Relaxed structures from a DFT study of CH3CNHCH2 adsorbed on Ni/Si-terminated NiSi(111)

They can include metastable forms and reference structures, such as a clean host or a free molecule. Learned potentials proposed many of the starting structures, and made any amorphous part.

A slab (C3H6NNi42Si48), relaxed in rev-vdW-DF2 with the first 51 atoms held:
100
Lattice="12.2077 0 0 -3.6401 9.4845 0 0 0 25" pbc="T T F"
Si 10.925 0.632 6
Si 5.643 3.794 6
Si 0.36 6.955 6
Ni 10.224 2.833 6.214
Ni 4.942 5.995 6.214
Ni -0.341 9.156 6.214
Si 5.426 0.475 6.349
Si 0.144 3.637 6.349
Si 7.069 6.798 6.349
Si 1.746 1.488 6.425
Si 8.671 4.65 6.425
Si 3.389 7.811 6.425
Ni 3.874 2.291 6.56
Ni -1.409 5.453 6.56
Ni 5.516 8.614 6.56
Si 8.455 1.331 6.774
Si 3.172 4.492 6.774
Si -2.11 7.654 6.774
Ni 6.365 2.25 7.511
Ni 1.083 5.412 7.511
Ni 8.008 8.573 7.511
Ni -0.119 1.743 7.78
Ni 6.806 4.905 7.78
Ni 1.523 8.066 7.78
Si 9.998 2.662 8.517
Si 4.716 5.824 8.517
Si -0.567 8.985 8.517
Ni 2.372 1.702 8.731
Ni 9.297 4.863 8.731
Ni 4.015 8.025 8.731
Si 6.102 0.357 8.942
Si 4.499 2.505 8.866
Si 0.82 3.518 8.942
Si -0.783 5.667 8.866
Si 7.745 6.68 8.942
Si 6.142 8.828 8.866
Ni 8.229 1.16 9.077
Ni 2.947 4.321 9.077
Ni -2.336 7.483 9.077
Si 0.603 0.2 9.291
Si 7.528 3.361 9.291
Si 2.246 6.522 9.291
Ni 10.721 1.119 10.028
Ni 5.438 4.28 10.028
Ni 0.156 7.441 10.028
Ni 4.236 0.612 10.296
Ni -1.046 3.773 10.296
Ni 5.879 6.934 10.296
Si 2.147 1.531 11.033
Si 9.072 4.692 11.033
Si 3.789 7.854 11.033
Ni 6.73 0.559 11.2
Ni 1.441 3.733 11.239
Ni 8.368 6.875 11.22
Si 8.859 1.348 11.436
Si 3.581 4.51 11.414
Si -1.708 7.679 11.405
Si 5.181 2.365 11.486
Si -0.105 5.543 11.462
Si 6.811 8.688 11.494
Ni 0.381 0.015 11.581
Ni 7.322 3.178 11.598
Ni 2.027 6.334 11.577
Si -0.303 2.231 11.744
Si 6.594 5.393 11.796
Si 1.332 8.554 11.787
Ni 4.476 6.304 12.55
Ni -0.789 9.46 12.542
Ni 9.73 3.126 12.619
Ni 3.286 2.623 12.85
Ni -1.999 5.785 12.806
Ni 4.934 8.949 12.874
Si 6.543 0.32 13.569
Si 1.248 3.447 13.643
Si 8.187 6.593 13.616
Ni 5.733 2.554 13.706
Ni 0.435 5.685 13.684
Ni 7.378 8.832 13.728
Ni -0.437 1.816 13.892
Si 2.566 6.387 13.939
Si -2.688 9.472 13.945
Si 4.194 4.409 14.033
Ni 6.389 5.056 13.99
Si -1.054 7.54 14.007
Ni 1.142 8.2 13.975
Si 9.573 1.2 14.066
Si 7.852 3.29 14.119
Si 4.21 0.929 14.233
Si -1.12 4.083 14.219
Si 5.83 7.255 14.251
C 8.665 2.262 15.578
H 7.133 0.728 15.956
C 10.341 4.114 16.01
H 9.642 4.973 15.992
N 9.637 2.921 16.392
C 7.79 1.42 16.498
H -1.083 4.324 16.75
H 10.188 2.274 16.959
H 7.16 2.067 17.129
H 8.427 0.81 17.164

A slab (C3H6NNi42Si48), relaxed in rev-vdW-DF2 with the first 51 atoms held:
100
Lattice="12.2077 0 0 -3.6401 9.4845 0 0 0 25" pbc="T T F"
Si 10.925 0.632 6
Si 5.643 3.794 6
Si 0.36 6.955 6
Ni 10.224 2.833 6.214
Ni 4.942 5.995 6.214
Ni -0.341 9.156 6.214
Si 5.426 0.475 6.349
Si 0.144 3.637 6.349
Si 7.069 6.798 6.349
Si 1.746 1.488 6.425
Si 8.671 4.65 6.425
Si 3.389 7.811 6.425
Ni 3.874 2.291 6.56
Ni -1.409 5.453 6.56
Ni 5.516 8.614 6.56
Si 8.455 1.331 6.774
Si 3.172 4.492 6.774
Si -2.11 7.654 6.774
Ni 6.365 2.25 7.511
Ni 1.083 5.412 7.511
Ni 8.008 8.573 7.511
Ni -0.119 1.743 7.78
Ni 6.806 4.905 7.78
Ni 1.523 8.066 7.78
Si 9.998 2.662 8.517
Si 4.716 5.824 8.517
Si -0.567 8.985 8.517
Ni 2.372 1.702 8.731
Ni 9.297 4.863 8.731
Ni 4.015 8.025 8.731
Si 6.102 0.357 8.942
Si 4.499 2.505 8.866
Si 0.82 3.518 8.942
Si -0.783 5.667 8.866
Si 7.745 6.68 8.942
Si 6.142 8.828 8.866
Ni 8.229 1.16 9.077
Ni 2.947 4.321 9.077
Ni -2.336 7.483 9.077
Si 0.603 0.2 9.291
Si 7.528 3.361 9.291
Si 2.246 6.522 9.291
Ni 10.721 1.119 10.028
Ni 5.438 4.28 10.028
Ni 0.156 7.441 10.028
Ni 4.236 0.612 10.296
Ni -1.046 3.773 10.296
Ni 5.879 6.934 10.296
Si 2.147 1.531 11.033
Si 9.072 4.692 11.033
Si 3.789 7.854 11.033
Ni 8.363 6.889 11.23
Ni 6.705 0.56 11.271
Ni 1.409 3.713 11.328
Si 8.855 1.307 11.41
Si 5.188 2.386 11.432
Si 3.573 4.513 11.401
Si -1.711 7.666 11.401
Si -0.112 5.548 11.453
Si 6.823 8.684 11.515
Ni 0.392 0.028 11.603
Ni 7.317 3.157 11.581
Ni 2.031 6.323 11.581
Si -0.346 2.214 11.821
Si 6.613 5.382 11.784
Si 1.335 8.535 11.763
Ni 9.748 3.102 12.519
Ni -0.802 9.438 12.547
Ni 4.502 6.291 12.551
Ni 3.293 2.603 12.75
Ni -2.002 5.776 12.809
Ni 4.94 8.923 12.881
Si 8.193 6.575 13.623
Si 6.508 0.243 13.678
Ni 5.715 2.479 13.668
Ni 0.485 5.627 13.702
Ni 7.406 8.839 13.767
Si 7.843 3.162 13.934
Si 1.473 3.495 13.89
Si 2.614 6.361 13.931
Ni 1.144 8.136 13.931
Si 4.244 4.351 13.987
Ni 6.439 4.995 13.974
Si -1.048 7.501 14.009
Si -2.63 9.409 14.017
Si 9.47 1.219 14.071
Ni -0.59 1.906 14.05
Si -1.094 4.095 14.056
Si 4.109 0.943 14.198
Si 5.86 7.215 14.258
C 0.934 2.336 15.301
N 1.647 1.019 15.521
C 3.12 1.072 15.852
H 1.161 0.584 16.322
H 3.335 2.019 16.37
H 3.35 0.236 16.529
H 0.143 3.929 16.556
C 0.591 2.931 16.66
H -0.131 2.3 17.209
H 1.497 3.039 17.286

A slab (C3H6NNi42Si48), relaxed in rev-vdW-DF2 with the first 51 atoms held:
100
Lattice="12.2077 0 0 -3.6401 9.4845 0 0 0 25" pbc="T T F"
Si 10.925 0.632 6
Si 5.643 3.794 6
Si 0.36 6.955 6
Ni 10.224 2.833 6.214
Ni 4.942 5.995 6.214
Ni -0.341 9.156 6.214
Si 5.426 0.475 6.349
Si 0.144 3.637 6.349
Si 7.069 6.798 6.349
Si 1.746 1.488 6.425
Si 8.671 4.65 6.425
Si 3.389 7.811 6.425
Ni 3.874 2.291 6.56
Ni -1.409 5.453 6.56
Ni 5.516 8.614 6.56
Si 8.455 1.331 6.774
Si 3.172 4.492 6.774
Si -2.11 7.654 6.774
Ni 6.365 2.25 7.511
Ni 1.083 5.412 7.511
Ni 8.008 8.573 7.511
Ni -0.119 1.743 7.78
Ni 6.806 4.905 7.78
Ni 1.523 8.066 7.78
Si 9.998 2.662 8.517
Si 4.716 5.824 8.517
Si -0.567 8.985 8.517
Ni 2.372 1.702 8.731
Ni 9.297 4.863 8.731
Ni 4.015 8.025 8.731
Si 6.102 0.357 8.942
Si 4.499 2.505 8.866
Si 0.82 3.518 8.942
Si -0.783 5.667 8.866
Si 7.745 6.68 8.942
Si 6.142 8.828 8.866
Ni 8.229 1.16 9.077
Ni 2.947 4.321 9.077
Ni -2.336 7.483 9.077
Si 0.603 0.2 9.291
Si 7.528 3.361 9.291
Si 2.246 6.522 9.291
Ni 10.721 1.119 10.028
Ni 5.438 4.28 10.028
Ni 0.156 7.441 10.028
Ni 4.236 0.612 10.296
Ni -1.046 3.773 10.296
Ni 5.879 6.934 10.296
Si 2.147 1.531 11.033
Si 9.072 4.692 11.033
Si 3.789 7.854 11.033
Ni 6.729 0.551 11.217
Ni 1.442 3.723 11.219
Ni 8.363 6.898 11.246
Si 8.859 1.349 11.411
Si 3.569 4.504 11.425
Si -1.7 7.66 11.416
Si 5.166 2.36 11.486
Si -0.103 5.525 11.502
Si 6.816 8.707 11.46
Ni 0.385 0.001 11.577
Ni 7.309 3.167 11.576
Ni 2.034 6.336 11.587
Si 6.645 5.387 11.732
Si -0.318 2.221 11.785
Si 1.314 8.557 11.784
Ni 9.778 3.132 12.544
Ni -0.809 9.462 12.545
Ni 4.475 6.276 12.579
Ni 4.921 8.934 12.822
Ni 3.299 2.639 12.886
Ni -1.995 5.777 12.862
Si 6.542 0.275 13.612
Si 1.236 3.383 13.584
Ni 5.743 2.5 13.716
Ni 0.461 5.703 13.724
Si 8.186 6.607 13.66
Ni 7.36 8.819 13.689
Si 0.922 0.047 13.939
Ni 6.526 4.961 13.883
Si 9.505 1.203 14.008
Ni -0.517 1.844 13.975
Si 7.884 3.115 13.958
Si 4.335 4.366 14.042
Si 2.623 6.501 14.017
Ni 1.086 8.221 13.968
Si -1.096 7.561 14.053
Si 4.185 0.927 14.244
Si -1.064 4.078 14.238
Si 5.805 7.224 14.198
C 3.313 5.158 15.394
N 3.593 6.589 15.73
C 4.965 7.119 15.933
H 2.315 3.406 16.172
H 4.876 8.13 16.36
C 2.621 4.411 16.502
H 2.952 6.9 16.47
H 5.518 6.475 16.636
H 1.712 4.932 16.851
H 3.3 4.281 17.364

A slab (C3H6NNi42Si48), relaxed in rev-vdW-DF2 with the first 51 atoms held:
100
Lattice="12.2077 0 0 -3.6401 9.4845 0 0 0 25" pbc="T T F"
Si 10.925 0.632 6
Si 5.643 3.794 6
Si 0.36 6.955 6
Ni 10.224 2.833 6.214
Ni 4.942 5.995 6.214
Ni -0.341 9.156 6.214
Si 5.426 0.475 6.349
Si 0.144 3.637 6.349
Si 7.069 6.798 6.349
Si 1.746 1.488 6.425
Si 8.671 4.65 6.425
Si 3.389 7.811 6.425
Ni 3.874 2.291 6.56
Ni -1.409 5.453 6.56
Ni 5.516 8.614 6.56
Si 8.455 1.331 6.774
Si 3.172 4.492 6.774
Si -2.11 7.654 6.774
Ni 6.365 2.25 7.511
Ni 1.083 5.412 7.511
Ni 8.008 8.573 7.511
Ni -0.119 1.743 7.78
Ni 6.806 4.905 7.78
Ni 1.523 8.066 7.78
Si 9.998 2.662 8.517
Si 4.716 5.824 8.517
Si -0.567 8.985 8.517
Ni 2.372 1.702 8.731
Ni 9.297 4.863 8.731
Ni 4.015 8.025 8.731
Si 6.102 0.357 8.942
Si 4.499 2.505 8.866
Si 0.82 3.518 8.942
Si -0.783 5.667 8.866
Si 7.745 6.68 8.942
Si 6.142 8.828 8.866
Ni 8.229 1.16 9.077
Ni 2.947 4.321 9.077
Ni -2.336 7.483 9.077
Si 0.603 0.2 9.291
Si 7.528 3.361 9.291
Si 2.246 6.522 9.291
Ni 10.721 1.119 10.028
Ni 5.438 4.28 10.028
Ni 0.156 7.441 10.028
Ni 4.236 0.612 10.296
Ni -1.046 3.773 10.296
Ni 5.879 6.934 10.296
Si 2.147 1.531 11.033
Si 9.072 4.692 11.033
Si 3.789 7.854 11.033
Ni 6.725 0.562 11.226
Ni 1.447 3.739 11.216
Ni 8.362 6.873 11.246
Si 8.836 1.357 11.373
Si 3.583 4.51 11.413
Si -1.713 7.654 11.42
Si 5.181 2.365 11.478
Si -0.111 5.543 11.482
Si 6.805 8.688 11.469
Ni 0.387 0.015 11.589
Ni 7.305 3.184 11.576
Ni 2.019 6.33 11.595
Si -0.279 2.239 11.78
Si 6.573 5.4 11.78
Si 1.349 8.555 11.792
Ni -0.761 9.433 12.514
Ni 9.711 3.11 12.58
Ni 4.455 6.307 12.554
Ni 3.307 2.601 12.83
Ni -2.012 5.746 12.87
Ni 4.951 8.966 12.898
Si 6.583 0.327 13.639
Si 1.302 3.461 13.593
Si 8.158 6.532 13.638
Ni 5.766 2.56 13.696
Ni 0.413 5.631 13.746
Ni 7.421 8.782 13.688
Si 9.722 1.186 13.902
Ni -0.292 1.757 13.989
Si 7.873 3.51 14
Si 4.166 4.381 14.045
Ni 6.307 5.097 13.96
Si 2.552 6.345 13.963
Si -1.026 7.52 14.025
Ni 1.16 8.174 13.977
Si -2.631 9.379 13.957
Si 4.244 0.911 14.203
Si -1.121 4.005 14.21
Si 5.808 7.277 14.247
N 9.59 2.053 15.646
C 10.951 2.709 15.556
C 8.451 3.004 15.796
H 7.604 2.494 16.28
H 9.614 1.36 16.409
H 8.761 3.863 16.412
H 0.411 3.267 16.795
C -0.558 2.757 16.892
H -0.359 1.743 17.282
H -1.15 3.305 17.649

A slab (C3H6NNi42Si48), relaxed in rev-vdW-DF2 with the first 51 atoms held:
100
Lattice="12.2077 0 0 -3.6401 9.4845 0 0 0 25" pbc="T T F"
Si 10.925 0.632 6
Si 5.643 3.794 6
Si 0.36 6.955 6
Ni 10.224 2.833 6.214
Ni 4.942 5.995 6.214
Ni -0.341 9.156 6.214
Si 5.426 0.475 6.349
Si 0.144 3.637 6.349
Si 7.069 6.798 6.349
Si 1.746 1.488 6.425
Si 8.671 4.65 6.425
Si 3.389 7.811 6.425
Ni 3.874 2.291 6.56
Ni -1.409 5.453 6.56
Ni 5.516 8.614 6.56
Si 8.455 1.331 6.774
Si 3.172 4.492 6.774
Si -2.11 7.654 6.774
Ni 6.365 2.25 7.511
Ni 1.083 5.412 7.511
Ni 8.008 8.573 7.511
Ni -0.119 1.743 7.78
Ni 6.806 4.905 7.78
Ni 1.523 8.066 7.78
Si 9.998 2.662 8.517
Si 4.716 5.824 8.517
Si -0.567 8.985 8.517
Ni 2.372 1.702 8.731
Ni 9.297 4.863 8.731
Ni 4.015 8.025 8.731
Si 6.102 0.357 8.942
Si 4.499 2.505 8.866
Si 0.82 3.518 8.942
Si -0.783 5.667 8.866
Si 7.745 6.68 8.942
Si 6.142 8.828 8.866
Ni 8.229 1.16 9.077
Ni 2.947 4.321 9.077
Ni -2.336 7.483 9.077
Si 0.603 0.2 9.291
Si 7.528 3.361 9.291
Si 2.246 6.522 9.291
Ni 10.721 1.119 10.028
Ni 5.438 4.28 10.028
Ni 0.156 7.441 10.028
Ni 4.236 0.612 10.296
Ni -1.046 3.773 10.296
Ni 5.879 6.934 10.296
Si 2.147 1.531 11.033
Si 9.072 4.692 11.033
Si 3.789 7.854 11.033
Ni 6.713 0.549 11.236
Ni 1.438 3.716 11.225
Ni 8.362 6.901 11.245
Si 8.849 1.336 11.411
Si 3.561 4.511 11.394
Si -1.701 7.669 11.419
Si 5.152 2.368 11.48
Si -0.122 5.523 11.503
Ni 2.007 6.321 11.538
Si 6.811 8.707 11.475
Ni 0.377 0.008 11.587
Ni 7.304 3.171 11.583
Si 6.647 5.388 11.727
Si -0.311 2.226 11.794
Si 1.301 8.543 11.806
Ni 9.786 3.121 12.523
Ni 4.455 6.266 12.602
Ni -0.815 9.474 12.556
Ni 4.924 8.917 12.841
Ni 3.294 2.684 12.911
Ni -2 5.774 12.868
Si 6.54 0.255 13.628
Si 1.264 3.469 13.631
Ni 5.756 2.5 13.685
Ni 0.437 5.698 13.737
Si 8.185 6.612 13.658
Ni 7.332 8.807 13.726
Si 2.524 6.551 13.817
Ni 6.547 4.944 13.873
Si 0.902 0.018 13.954
Si 9.519 1.204 14.013
Ni -0.494 1.85 13.983
Si 7.905 3.102 13.953
Si -1.105 7.566 14.041
Ni 1.067 8.257 14.018
Si 4.326 4.418 14.065
Si 4.182 0.968 14.227
Si -1.091 4.056 14.248
Si 5.79 7.159 14.242
C 4.058 4.808 15.905
C 5.091 7.114 16.048
H 4.305 7.893 16.052
H 3.628 2.764 16.438
H 2.279 3.89 16.636
N 4.504 5.875 16.56
C 3.373 3.785 16.758
H 5.871 7.432 16.758
H 4.36 5.868 17.573
H 3.616 3.897 17.828
